Relaxed crystal structures

SrSbSe2F (P4/nmm), relaxed in r2SCAN+rVV10:
{"group": "P4/nmm", "origin": 2, "cell": {"a": 4.091, "c": 14.299}, "sites": [["Sr", "2c", 0.25, 0.25, 0.099], ["Sb", "2c", 0.25, 0.25, 0.6328], ["Se", "2c", 0.25, 0.25, 0.389], ["Se", "2c", 0.25, 0.25, 0.8095], ["F", "2a", 0.75, 0.25, 0]]}

SrSbF (P4/nmm), relaxed in r2SCAN+rVV10:
{"group": "P4/nmm", "origin": 2, "cell": {"a": 4.371, "c": 7.848}, "sites": [["Sr", "2c", 0.25, 0.25, 0.1629], ["Sb", "2b", 0.75, 0.25, 0.5], ["F", "2a", 0.75, 0.25, 0]]}

SrSbSeF (P4/nmm), relaxed in r2SCAN+rVV10:
{"group": "P4/nmm", "origin": 2, "cell": {"a": 4.256, "c": 10.526}, "sites": [["Sr", "2c", 0.25, 0.25, 0.1278], ["Sb", "2c", 0.25, 0.25, 0.5049], ["Se", "2c", 0.25, 0.25, 0.7481], ["F", "2a", 0.75, 0.25, 0]]}

SrSbSeF (P21/m), relaxed in r2SCAN+rVV10:
{"group": "P2_1/m", "cell": {"a": 4.286, "b": 4.254, "c": 10.507, "beta": 90.27}, "sites": [["Sr", "2e", 0.2503, 0.25, 0.1275], ["Sb", "2e", 0.2255, 0.25, 0.5056], ["Se", "2e", 0.2504, 0.25, 0.749], ["F", "2e", 0.7489, 0.25, 0.0002]]}

SrSbSeF (C2/m), relaxed in r2SCAN+rVV10:
{"group": "C2/m", "cell": {"a": 6.08, "b": 5.99, "c": 10.51, "beta": 90.15}, "sites": [["Sr", "4i", 0.2497, 0, 0.1276], ["Sb", "4i", 0.2343, 0, 0.5053], ["Se", "4i", 0.2511, 0, 0.7487], ["F", "4g", 0, 0.2508, 0]]}

SrSbSeF (C2/m), relaxed in rev-vdW-DF2:
{"group": "C2/m", "cell": {"a": 6.093, "b": 6.01, "c": 10.582, "beta": 90.08}, "sites": [["Sr", "4i", 0.2495, 0, 0.1282], ["Sb", "4i", 0.2355, 0, 0.5038], ["Se", "4i", 0.2514, 0, 0.7483], ["F", "4g", 0, 0.2507, 0]]}

SrSb2SeF (I4/mmm), relaxed in r2SCAN+rVV10:
{"group": "I4/mmm", "cell": {"a": 4.295, "c": 27.159}, "sites": [["Sr", "4e", 0, 0, 0.2991], ["Sb", "4e", 0, 0, 0.0601], ["Sb", "4e", 0, 0, 0.4486], ["Se", "4e", 0, 0, 0.1543], ["F", "4d", 0, 0.5, 0.25]]}

SrSb2SeF (C2/m), relaxed in r2SCAN+rVV10:
{"group": "I2/m", "cell": {"a": 4.34, "b": 4.306, "c": 27.103, "beta": 88.78}, "sites": [["Sr", "4i", -0.0055, 0, 0.2988], ["Sb", "4i", 0.0381, 0, 0.0604], ["Sb", "4i", 0.9869, 0, 0.5524], ["Se", "4i", 0.0099, 0, 0.1548], ["F", "4i", 0.4991, 0, 0.7499]]}

SrSb2SeF (C2/m), relaxed in r2SCAN+rVV10:
{"group": "C2/m", "cell": {"a": 6.112, "b": 6.095, "c": 13.864, "beta": 101.69}, "sites": [["Sr", "4i", 0.2043, 0, 0.9025], ["Sb", "4i", 0.0459, 0, 0.6048], ["Sb", "4i", 0.4124, 0, 0.3782], ["Se", "4i", 0.3392, 0, 0.19], ["F", "4g", 0, 0.2508, 0]]}

SrSb2SeF (P21/m), relaxed in r2SCAN+rVV10:
{"group": "P2_1/m", "cell": {"a": 4.275, "b": 4.247, "c": 13.451, "beta": 92.45}, "sites": [["Sr", "2e", 0.2642, 0.25, 0.0989], ["Sb", "2e", 0.2935, 0.25, 0.605], ["Sb", "2e", 0.2502, 0.25, 0.3679], ["Se", "2e", 0.2178, 0.25, 0.8007], ["F", "2e", 0.7504, 0.25, 0.0002]]}

SrSb2SeF (Cmcm), relaxed in rev-vdW-DF2:
{"group": "Cmcm", "cell": {"a": 4.222, "b": 29.024, "c": 4.216}, "sites": [["Sr", "4c", 0, 0.2022, 0.25], ["Sb", "4c", 0, 0.0434, 0.25], ["Sb", "4c", 0, 0.4309, 0.25], ["Se", "4c", 0, 0.3421, 0.25], ["F", "4c", 0, 0.7501, 0.25]]}
